Relaxed surfaces of IrNi3Zr8N8Se8 (R-3m)

Miller indices refer to the conventional cell with roughly a = 7.3 Å, c = 28.2 Å. A slab's termination, or an adsorbate's site, needn't be the most stable one. Unless it was free, the lattice is the bulk crystal's, which may come from another functional.

A (0001) slab (2 Ir, 16 N, 6 Ni, 16 Se and 16 Zr atoms, net moment 10 μB), relaxed in r2SCAN with the first 36 atoms held:
56
Lattice="7.3511 0 0 -3.6756 6.3663 0 0 0 33.8213" pbc="T T F"
Zr 0 2.146 12.253
Zr 3.676 2.122 12.314
Zr -1.817 5.293 12.253
Zr 1.817 5.293 12.253
N 0 0 12.592
N 3.676 0.016 12.682
N 1.851 3.175 12.682
N 5.5 3.175 12.682
N 0 2.106 14.402
N -1.851 5.313 14.402
N 1.851 5.313 14.402
N 3.676 2.122 14.491
Zr 0 0 14.77
Zr -1.817 3.195 14.83
Zr 1.817 3.195 14.83
Zr 0 6.342 14.83
Se 0 4.244 16.815
Se 1.84 1.062 16.911
Se 5.511 1.062 16.911
Se 3.676 4.242 16.911
Ir 0 0 18.247
Ni 3.676 0 18.247
Ni -1.838 3.183 18.247
Ni 1.838 3.183 18.247
Se 0 2.124 19.584
Se -1.836 5.304 19.584
Se 1.836 5.304 19.584
Se 3.676 2.122 19.679
Zr 0 0 21.725
Zr 3.676 0.024 21.664
Zr 1.859 3.171 21.664
Zr 5.492 3.171 21.664
N 0 4.244 22.003
N 1.824 1.053 22.093
N 5.527 1.053 22.093
N 3.676 4.26 22.093
Se -1.731 3.053 7.668
Se 0.166 6.339 7.668
Ni -1.641 5.192 8.862
Ir 3.832 2.032 9.075
Ni -0.059 2.171 9.161
Ni 1.766 5.332 9.161
Se 1.813 1.023 10.118
Se 3.696 4.285 10.118
Se 5.604 1.009 10.243
Se 0.036 4.223 10.312
N -1.776 3.148 23.769
N 0.061 6.33 23.769
N 1.76 3.228 23.946
N 7.275 0.044 23.985
Zr -0.042 4.268 24.132
Zr 5.466 1.088 24.182
Zr 1.954 0.993 24.332
Zr 3.793 4.177 24.332
Se 3.736 2.087 26.114
Se -1.747 5.253 26.103

A (0001) slab (2 Ir, 16 N, 6 Ni, 16 Se and 16 Zr atoms, net moment 5.9 μB), relaxed in r2SCAN with the first 33 atoms held:
56
Lattice="7.3511 0 0 -3.6756 6.3663 0 0 0 33.7258" pbc="T T F"
Zr 0 2.146 12.253
Zr 3.676 2.122 12.314
Zr -1.817 5.293 12.253
Zr 1.817 5.293 12.253
N 0 0 12.592
N 3.676 0.016 12.682
N 1.851 3.175 12.682
N 5.5 3.175 12.682
N 0 2.106 14.402
N -1.851 5.313 14.402
N 1.851 5.313 14.402
N 3.676 2.122 14.491
Zr 0 0 14.77
Zr -1.817 3.195 14.83
Zr 1.817 3.195 14.83
Zr 0 6.342 14.83
Se 0 4.244 16.815
Se 1.84 1.062 16.911
Se 5.511 1.062 16.911
Se 3.676 4.242 16.911
Ir 0 0 18.247
Ni 3.676 0 18.247
Ni -1.838 3.183 18.247
Ni 1.838 3.183 18.247
Se 0 2.124 19.584
Se -1.836 5.304 19.584
Se 1.836 5.304 19.584
Se 3.676 2.122 19.679
Zr 0 0 21.725
Zr 3.676 0.024 21.664
Zr 1.859 3.171 21.664
Zr 5.492 3.171 21.664
N 0 4.244 22.003
Se -1.762 3.227 7.731
Se 1.762 3.227 7.731
Se 0 6.279 7.731
Ir 3.676 2.122 8.979
Ni 0 2.283 9.002
Ni -1.698 5.225 9.002
Ni 1.698 5.225 9.002
Se 1.742 1.005 10.09
Se 5.61 1.005 10.09
Se 3.676 4.355 10.09
Se 0 4.244 10.462
N 1.788 1.033 22.138
N 5.563 1.033 22.138
N 3.676 4.301 22.138
N -1.775 3.22 23.898
N 1.775 3.22 23.898
N 0 6.294 23.898
Zr 0 4.244 24.033
N 0 0 24.246
Zr 1.906 1.1 24.232
Zr 5.445 1.1 24.232
Zr 3.676 4.166 24.232
Se 3.676 2.122 26.178

A (01-12) slab (2 Ir, 16 N, 6 Ni, 16 Se and 16 Zr atoms, net moment 10 μB), relaxed in r2SCAN:
56
Lattice="7.3511 0 0 0 10.3235 0 0 0 26.6068" pbc="T T F"
Se 5.447 8.826 7.783
N 3.669 5.326 8.313
N 7.337 5.309 8.294
Ni 5.574 0.628 8.572
Se 1.79 9.453 8.682
Se 0.029 2.171 8.937
Se 3.734 2.165 8.964
Zr 1.835 4.546 8.993
Zr 5.502 4.512 9.009
Zr 7.321 7.171 9.143
Zr 3.687 7.177 9.167
N 1.814 6.433 9.969
N 5.51 6.451 9.98
Ni 3.608 0.037 10.282
Ir 0.046 0.074 10.326
N 1.843 3.951 11.075
N 5.527 3.991 11.098
Se 1.866 0.742 11.841
Se 5.507 0.777 11.814
Zr 3.696 3.141 11.759
Zr 7.35 3.169 11.777
Se 3.695 8.227 11.786
Se 7.348 8.324 11.774
Zr 1.859 5.928 11.993
Zr 5.498 5.935 12.012
N 3.679 5.094 12.771
N 0.008 5.172 12.78
Ni 1.849 8.998 13.303
Ni 5.525 9.031 13.304
N 3.684 2.534 13.827
N 0.003 2.613 13.835
Zr 1.822 1.771 14.594
Zr 5.535 1.778 14.613
Zr 3.675 4.537 14.83
Zr 0.021 4.565 14.848
Se 1.832 6.929 14.793
Se 5.542 6.964 14.766
Se 3.673 9.706 14.833
Se 0.019 9.802 14.82
N 1.852 3.716 15.509
N 5.519 3.755 15.532
Ir 3.722 7.632 16.281
Ni 7.283 7.669 16.325
N 1.835 1.255 16.626
N 5.49 1.273 16.638
Zr 0.011 0.529 17.439
Zr 3.645 0.535 17.464
Zr 1.827 3.194 17.598
Zr 5.511 3.16 17.614
Se 0.058 5.541 17.643
Se 3.704 5.536 17.67
Se 5.465 8.576 17.924
Ni 1.898 7.078 18.034
N 3.661 2.397 18.312
N 7.345 2.38 18.294
Se 1.771 9.204 18.824

A (01-15) slab (3 Ir, 24 N, 9 Ni, 24 Se and 24 Zr atoms, net moment 15 μB), relaxed in r2SCAN with the first 39 atoms held:
84
Lattice="7.3511 0 0 3.6756 14.1825 0 0 0 28.4193" pbc="T T F"
Zr 1.817 0.017 11.682
Zr 5.534 0.017 11.682
Se 3.676 7.133 11.724
Se 7.351 7.195 11.797
Ir 3.676 4.657 12.134
Ni 7.351 4.657 12.134
N 3.676 10.324 12.128
N 3.676 13.101 12.084
N 7.351 13.172 12.14
N 7.351 10.395 12.184
Se 7.351 2.119 12.471
Se 3.676 2.181 12.544
Zr 5.534 9.296 12.586
Zr 9.168 9.296 12.586
Se 1.836 4.749 13.839
Se 5.515 4.749 13.839
Zr 3.676 11.769 13.757
Zr 7.351 11.791 13.818
Ni 1.838 2.275 14.246
Ni 5.513 2.275 14.246
N 5.5 10.737 14.18
N 9.202 10.737 14.18
N 5.5 7.996 14.312
N 9.202 7.996 14.312
Zr 7.351 6.942 14.674
Zr 3.676 6.964 14.736
Se 5.515 13.984 14.654
Se 9.187 13.984 14.654
Se 7.351 2.37 15.949
Zr 5.534 9.437 15.906
Zr 9.168 9.437 15.906
Se 3.676 2.432 16.022
N 7.351 8.338 16.308
N 3.676 5.632 16.409
N 7.351 5.561 16.352
N 3.676 8.409 16.365
Ir 3.676 14.076 16.358
Ni 7.351 14.076 16.358
Se 7.351 11.538 16.695
Se 3.676 12.24 7.367
Se 7.351 12.129 7.477
N 3.676 1.047 8.077
N 7.351 1.076 8.113
Se 7.351 7.318 8.296
Ir 7.351 9.8 8.295
Ni 3.676 10.16 8.324
Zr 5.508 14.136 8.381
Zr 9.194 14.136 8.381
Zr 3.676 2.304 9.626
Se 5.392 9.443 9.56
Se 9.31 9.443 9.56
Zr 7.351 2.32 9.666
Ni 5.633 7.078 10.036
Ni 9.069 7.078 10.036
N 1.847 1.348 10.079
N 5.504 1.348 10.079
N 5.521 12.789 10.095
N 9.181 12.789 10.095
Se 1.896 4.599 10.251
Se 5.455 4.599 10.251
Zr 3.676 11.75 10.408
Zr 7.351 11.751 10.413
Zr 1.854 4.605 16.789
Zr 5.497 4.605 16.789
Se 3.676 11.627 16.782
Zr 7.351 7.117 18.002
Zr 3.676 7.113 18.185
Ni 5.535 11.418 18.194
Ni 9.167 11.418 18.194
Se 5.453 14.063 18.269
Se 9.249 14.063 18.269
N 1.85 3.174 18.364
N 5.501 3.174 18.364
N 1.777 5.953 18.451
N 5.574 5.953 18.451
Zr 3.676 2.113 18.733
Zr 7.351 2.276 18.793
Se 5.54 9.128 18.878
Se 9.162 9.128 18.878
Zr 1.951 4.492 20.044
Zr 5.4 4.492 20.044
N 3.676 3.277 20.346
N 7.351 3.673 20.337
Se 3.676 6.426 20.977

A (01-18) slab (4 Ir, 32 N, 12 Ni, 32 Se and 32 Zr atoms, net moment 19.8 μB), relaxed in r2SCAN with the first 66 atoms held:
112
Lattice="7.3511 0 0 0 19.4106 0 0 0 29.9852" pbc="T T F"
Zr 1.859 1.568 11.814
Zr 5.492 1.568 11.814
Se 1.836 11.262 11.765
Se 5.515 11.262 11.765
Ni 1.838 13.765 11.906
Ni 5.513 13.765 11.906
Zr 1.817 6.551 11.998
Zr 5.534 6.551 11.998
Se 1.84 16.268 12.047
Se 5.511 16.268 12.047
N 0 5.391 12.151
N 3.676 5.448 12.222
Se 0 8.431 13.226
N 1.824 19.334 13.215
N 5.527 19.334 13.215
Se 3.676 8.475 13.31
Zr 3.676 18.227 13.339
Ni 0 10.981 13.449
Ir 3.676 10.981 13.449
Zr 0 18.235 13.404
Zr 0 3.727 13.494
Zr 3.676 3.735 13.559
Se 3.676 13.487 13.588
N 1.824 2.628 13.683
N 5.527 2.628 13.683
Se 0 13.531 13.673
N 3.676 16.514 14.677
N 0 16.571 14.747
Se 1.84 5.694 14.852
Se 5.511 5.694 14.852
Zr 1.817 15.411 14.9
Zr 5.534 15.411 14.9
Ni 1.838 8.197 14.993
Ni 5.513 8.197 14.993
Zr 1.859 0.983 15.085
Zr 5.492 0.983 15.085
Se 1.836 10.7 15.133
Se 5.515 10.7 15.133
N 3.676 19.234 15.238
N 0 19.291 15.309
Se 3.676 2.863 16.312
N 1.851 13.766 16.302
N 5.5 13.766 16.302
Se 0 2.907 16.397
Zr 0 12.659 16.426
Ir 0 5.413 16.536
Ni 3.676 5.413 16.536
Zr 3.676 12.667 16.491
Zr 0 17.578 16.646
Zr 3.676 17.57 16.581
Se 0 7.919 16.675
Se 3.676 7.963 16.76
N 1.851 16.47 16.77
N 5.5 16.47 16.77
N 0 10.946 17.763
N 3.676 11.003 17.834
Se 1.836 0.126 17.938
Se 5.515 0.126 17.938
Zr 1.859 9.843 17.987
Zr 5.492 9.843 17.987
Ni 1.838 2.629 18.079
Ni 5.513 2.629 18.079
Se 1.84 5.132 18.22
Se 5.511 5.132 18.22
Zr 1.817 14.826 18.171
Zr 5.534 14.826 18.171
Se 0 5.501 7.566
N 3.676 8.16 8.684
Zr 1.722 7.326 8.804
Zr 5.629 7.326 8.804
N 0 8.536 8.768
N 1.902 5.499 10.07
N 5.449 5.499 10.07
Zr 0 4.527 10.247
Se 0 14.372 10.285
Zr 3.676 4.511 10.437
Se 3.676 19.381 10.441
Zr 3.676 9.193 10.536
Se 0 19.295 10.508
N 1.852 8.206 10.721
N 5.499 8.206 10.721
Zr 0 9.286 10.654
Ir 0 16.816 10.732
Ni 3.676 17.135 11.044
N 0 2.784 11.439
N 3.676 2.785 11.557
N 0 13.679 18.25
N 3.676 13.702 18.312
N 1.841 8.165 19.247
N 5.51 8.165 19.247
Zr 3.676 7.091 19.376
Se 0 16.645 19.38
Se 3.676 16.642 19.429
Zr 0 7.219 19.497
Ir 3.676 19.101 19.533
Se 3.676 2.215 19.721
Zr 0 12.104 19.669
Ni 0 19.018 19.65
Zr 3.676 12.062 19.846
N 1.776 10.85 19.885
N 5.575 10.85 19.885
Ni 1.818 16.303 20.864
Ni 5.533 16.303 20.864
Se 1.806 13.86 20.956
Se 5.545 13.86 20.956
N 3.676 7.887 21.19
Zr 1.952 9.139 21.166
Zr 5.399 9.139 21.166
Se 1.855 18.723 21.237
Se 5.496 18.723 21.237
N 0 8.258 21.277
Se 3.676 10.821 22.471
